Relaxed structures: P-62m CaAgAs(10-10) on Fm-3m GeTe(111)

1 cell of CaAgAs(10-10) on 2 of GeTe(111), with [0001] along [10-1]; the film is strained by +1.4% and −1.4% in the plane and +0.2% along its normal. The learned potential PET-MAD placed the film on the substrate, for up to three pairs of terminations. DFT then relaxed up to 6 Å on each side of the interface, with the rest of the substrate held and the rest of the film rigid, and the same atoms of each slab alone.

The interface (12 Ag, 12 As, 12 Ca, 14 Ge and 14 Te atoms), relaxed in r2SCAN+rVV10:
64
Lattice="4.2036 0 0 0 7.2808 0 0 0 61.44" pbc="T T F"
Ge 2.116 6.057 6.606
Te 2.106 1.146 7.996
Te 0.015 4.823 7.977
Ge 0.008 0.042 9.531
Ge 2.106 3.708 10.049
Te 0.004 2.41 11.514
Te 2.103 6.015 11.599
Ge 2.102 1.214 13.281
Ge 0 4.854 13.281
Te 0 0 14.997
Te 2.102 3.64 14.997
Ge 0 2.427 16.713
Ge 2.102 6.067 16.713
Te 2.102 1.214 18.429
Te 0 4.854 18.429
Ge 0 0 20.145
Ge 2.102 3.64 20.145
Te 0 2.427 21.861
Te 2.102 6.067 21.861
Ge 2.102 1.214 23.577
Ge 0 4.854 23.577
Te 2.099 3.711 25.22
Te 4.2 0.006 25.375
Ge 4.201 2.394 26.995
Ge 2.111 5.922 27.034
Te 2.096 1.24 28.465
Te 4.193 4.91 29.126
Ge 2.106 2.908 30.567
Ca 2.087 6.61 30.964
As 4.191 1.474 31.753
Ag 4.187 4.204 32.304
As 2.082 5.207 33.735
Ca 2.084 2.175 33.793
Ag 4.181 6.985 33.772
Ag 4.181 4.292 35.344
As 4.184 1.55 35.858
Ca 2.082 6.701 36.345
Ca 2.081 3.063 37.42
As 4.183 5.187 37.928
Ag 4.181 0.649 38.431
As 2.081 1.533 39.997
Ag 4.181 3.326 39.996
Ca 2.081 5.797 39.999
Ag 4.184 0.651 41.564
As 4.183 5.187 42.07
Ca 2.081 3.06 42.575
Ca 2.081 6.703 43.65
As 4.183 1.546 44.158
Ag 4.181 4.289 44.661
Ca 2.081 2.157 46.229
As 2.081 5.174 46.227
Ag 4.181 6.966 46.226
Ag 4.184 4.291 47.794
As 4.183 1.546 48.3
Ca 2.081 6.701 48.806
Ca 2.081 3.063 49.88
As 4.182 5.189 50.346
Ag 4.181 0.651 50.864
Ag 4.18 3.352 52.402
As 2.079 1.532 52.5
Ca 2.078 5.771 52.464
Ag 4.181 0.349 53.789
As 4.179 5.086 54.504
Ca 2.078 3.254 54.901

The strained slab of P-62m CaAgAs(10-10) alone (12 Ag, 12 As and 12 Ca atoms), relaxed in r2SCAN+rVV10:
36
Lattice="4.2036 0 0 0 7.2808 0 0 0 38.4" pbc="T T F"
Ca 2.073 6.929 7.387
As 4.175 1.466 7.791
Ag 4.175 4.021 8.514
Ca 2.073 2.169 9.831
As 2.073 5.207 9.782
Ag 4.175 7.025 9.888
Ag 4.175 4.328 11.443
As 4.176 1.576 11.947
Ca 2.074 6.725 12.42
Ca 2.075 3.081 13.5
As 4.176 5.205 14.008
Ag 4.175 0.667 14.511
As 2.074 1.551 16.077
Ag 4.174 3.344 16.076
Ca 2.074 5.815 16.079
Ag 4.177 0.669 17.644
As 4.176 5.205 18.15
Ca 2.074 3.078 18.655
Ca 2.075 6.721 19.73
As 4.176 1.565 20.238
Ag 4.175 4.308 20.741
Ca 2.074 2.175 22.31
As 2.074 5.192 22.308
Ag 4.174 6.985 22.306
Ag 4.177 4.309 23.874
As 4.176 1.564 24.38
Ca 2.074 6.719 24.886
Ca 2.075 3.081 25.96
As 4.175 5.207 26.426
Ag 4.175 0.669 26.944
Ag 4.173 3.37 28.482
Ca 2.071 5.789 28.544
As 2.073 1.55 28.58
Ag 4.175 0.367 29.869
As 4.173 5.104 30.584
Ca 2.072 3.272 30.982

The interface (12 Ag, 12 As, 12 Ca, 14 Ge and 14 Te atoms), relaxed in r2SCAN+rVV10:
64
Lattice="4.2036 0 0 0 7.2808 0 0 0 61.44" pbc="T T F"
Ge 2.116 6.057 6.768
Te 0.015 4.823 8.139
Te 2.106 1.146 8.158
Ge 0.008 0.042 9.692
Ge 2.106 3.708 10.21
Te 0.004 2.41 11.675
Te 2.103 6.015 11.76
Ge 2.102 1.214 13.442
Ge 0 4.854 13.442
Te 0 0 15.158
Te 2.102 3.64 15.158
Ge 0 2.427 16.874
Ge 2.102 6.067 16.874
Te 2.102 1.214 18.59
Te 0 4.854 18.59
Ge 0 0 20.306
Ge 2.102 3.64 20.306
Te 0 2.427 22.023
Te 2.102 6.067 22.023
Ge 2.102 1.214 23.739
Ge 0 4.854 23.739
Te 2.107 3.672 25.437
Te 0.006 0.051 25.456
Ge 2.089 5.961 27.058
Ge 4.201 2.333 27.299
Te 0.006 4.911 28.814
Te 2.104 1.168 28.899
Ge 2.057 3.321 30.498
Ag 4.174 4.988 31.572
Ca 2.099 0.123 32.048
As 0.002 2.181 32.073
Ca 2.099 3.722 33.609
As 4.202 5.931 33.971
Ag 0.005 1.323 34.567
Ca 2.104 6.583 36.049
As 2.106 2.281 36.133
Ag 0.002 4.124 36.104
Ag 0.004 1.403 37.641
As 0.003 5.939 38.147
Ca 2.105 3.812 38.652
Ca 2.105 0.175 39.727
As 0.003 2.299 40.235
Ag 0.002 5.042 40.738
Ag 0.001 0.438 42.303
Ca 2.104 2.909 42.306
As 2.104 5.926 42.304
Ag 0.004 5.043 43.871
As 0.003 2.299 44.377
Ca 2.105 0.172 44.883
Ca 2.105 3.815 45.957
As 0.003 5.939 46.466
Ag 0.002 1.401 46.968
As 2.104 2.285 48.535
Ag 0.001 4.078 48.533
Ca 2.104 6.55 48.537
Ag 0.004 1.403 50.102
As 0.002 5.932 50.571
Ca 2.103 3.833 51.092
Ca 2.104 0.123 52.139
As 0.001 2.32 52.75
Ag 4.203 5.041 53.18
Ag 0.002 0.279 54.48
Ca 2.1 3.028 54.655
As 2.106 5.926 54.75

The strained slab of P-62m CaAgAs(10-10) alone (12 Ag, 12 As and 12 Ca atoms), relaxed in r2SCAN+rVV10:
36
Lattice="4.2036 0 0 0 7.2808 0 0 0 36" pbc="T T F"
Ag 0.006 4.763 6.471
As 0.006 2.233 6.707
Ca 2.107 0.294 7.047
Ca 2.107 3.704 8.306
As 0.006 6.028 8.732
Ag 0.006 1.422 9.274
Ag 0.006 4.177 10.848
Ca 2.108 6.636 10.808
As 2.109 2.338 10.876
Ag 0.008 1.462 12.386
As 0.007 5.998 12.892
Ca 2.109 3.872 13.397
Ca 2.109 0.234 14.472
As 0.007 2.358 14.98
Ag 0.006 5.101 15.483
Ag 0.005 0.498 17.048
As 2.109 5.985 17.049
Ca 2.108 2.969 17.052
Ag 0.008 5.103 18.616
As 0.007 2.358 19.122
Ca 2.109 0.232 19.628
Ca 2.109 3.875 20.702
As 0.007 5.999 21.211
Ag 0.006 1.461 21.713
As 2.109 2.345 23.28
Ag 0.005 4.138 23.279
Ca 2.108 6.609 23.282
Ag 0.008 1.462 24.847
As 0.006 5.992 25.316
Ca 2.108 3.892 25.837
Ca 2.108 0.183 26.884
As 0.006 2.379 27.495
Ag 0.004 5.101 27.925
Ag 0.006 0.339 29.225
Ca 2.104 3.087 29.4
As 2.11 5.986 29.495

The interface (12 Ag, 12 As, 12 Ca, 14 Ge and 14 Te atoms), relaxed in r2SCAN+rVV10:
64
Lattice="4.2036 0 0 0 7.2808 0 0 0 61.44" pbc="T T F"
Ge 2.116 6.057 6.671
Te 0.015 4.823 8.043
Te 2.106 1.146 8.061
Ge 0.008 0.042 9.596
Ge 2.106 3.708 10.114
Te 0.004 2.41 11.579
Te 2.103 6.015 11.664
Ge 2.102 1.214 13.346
Ge 0 4.854 13.346
Te 0 0 15.062
Te 2.102 3.64 15.062
Ge 0 2.427 16.778
Ge 2.102 6.067 16.778
Te 2.102 1.214 18.494
Te 0 4.854 18.494
Ge 0 0 20.21
Ge 2.102 3.64 20.21
Te 0 2.427 21.926
Te 2.102 6.067 21.926
Ge 2.102 1.214 23.642
Ge 0 4.854 23.642
Te 0.02 0.067 25.346
Te 2.119 3.654 25.363
Ge 2.021 5.968 26.917
Ge 4.179 2.349 27.252
Te 0 4.946 28.648
Te 2.102 1.213 28.962
Ge 1.939 3.529 30.314
Ca 4.173 5.545 31.709
Ag 2.134 0.81 31.913
As 0.041 2.604 32.017
Ag 2.12 3.474 33.502
As 2.112 6.2 33.792
Ca 0.028 1.033 34.428
Ca 0.023 4.681 35.434
As 2.132 2.556 36.022
Ag 2.129 7.087 36.47
Ca 0.028 1.938 38.039
Ag 2.128 4.41 38.036
As 0.028 6.202 38.037
Ag 2.131 7.085 39.604
As 2.13 2.549 40.109
Ca 0.028 4.676 40.615
Ca 0.028 1.032 41.69
As 2.13 6.189 42.198
Ag 2.129 3.446 42.701
Ag 2.128 0.769 44.266
As 0.028 2.562 44.267
Ca 0.028 5.579 44.269
Ag 2.131 3.444 45.834
As 2.13 6.189 46.34
Ca 0.028 1.035 46.845
Ca 0.028 4.673 47.92
As 2.13 2.549 48.429
Ag 2.129 7.087 48.931
As 0.027 6.215 50.416
Ca 0.027 1.915 50.494
Ag 2.129 4.378 50.465
Ag 2.128 7.1 52.007
As 2.129 2.517 52.563
Ca 0.025 4.844 52.979
Ca 0.027 0.965 54.224
As 2.127 6.329 54.59
Ag 2.127 3.798 54.816

The strained slab of P-62m CaAgAs(10-10) alone (12 Ag, 12 As and 12 Ca atoms), relaxed in r2SCAN+rVV10:
36
Lattice="4.2036 0 0 0 7.2808 0 0 0 36" pbc="T T F"
As 4.202 2.639 6.504
Ca 4.203 5.514 6.573
Ag 2.101 0.996 6.766
Ag 2.1 3.494 8.07
As 2.101 6.189 8.493
Ca 4.203 1.115 9.072
Ca 4.203 4.678 10.144
As 2.101 2.576 10.691
Ag 2.101 7.112 11.15
Ca 0 1.964 12.719
Ag 2.1 4.435 12.716
As 0 6.228 12.717
Ag 2.103 7.11 14.284
As 2.102 2.574 14.789
Ca 0 4.701 15.295
Ca 0 1.058 16.37
As 2.102 6.215 16.878
Ag 2.101 3.472 17.38
Ag 2.1 0.795 18.946
As 0 2.587 18.947
Ca 0 5.604 18.949
Ag 2.103 3.47 20.514
As 2.102 6.215 21.02
Ca 0 1.06 21.525
Ca 0 4.698 22.6
As 2.102 2.574 23.108
Ag 2.101 7.112 23.611
Ag 2.101 4.404 25.145
As 0 6.24 25.095
Ca 4.203 1.941 25.173
Ag 2.101 7.125 26.686
As 2.101 2.543 27.243
Ca 4.201 4.869 27.659
Ca 0 0.991 28.904
As 2.099 6.354 29.27
Ag 2.099 3.824 29.496
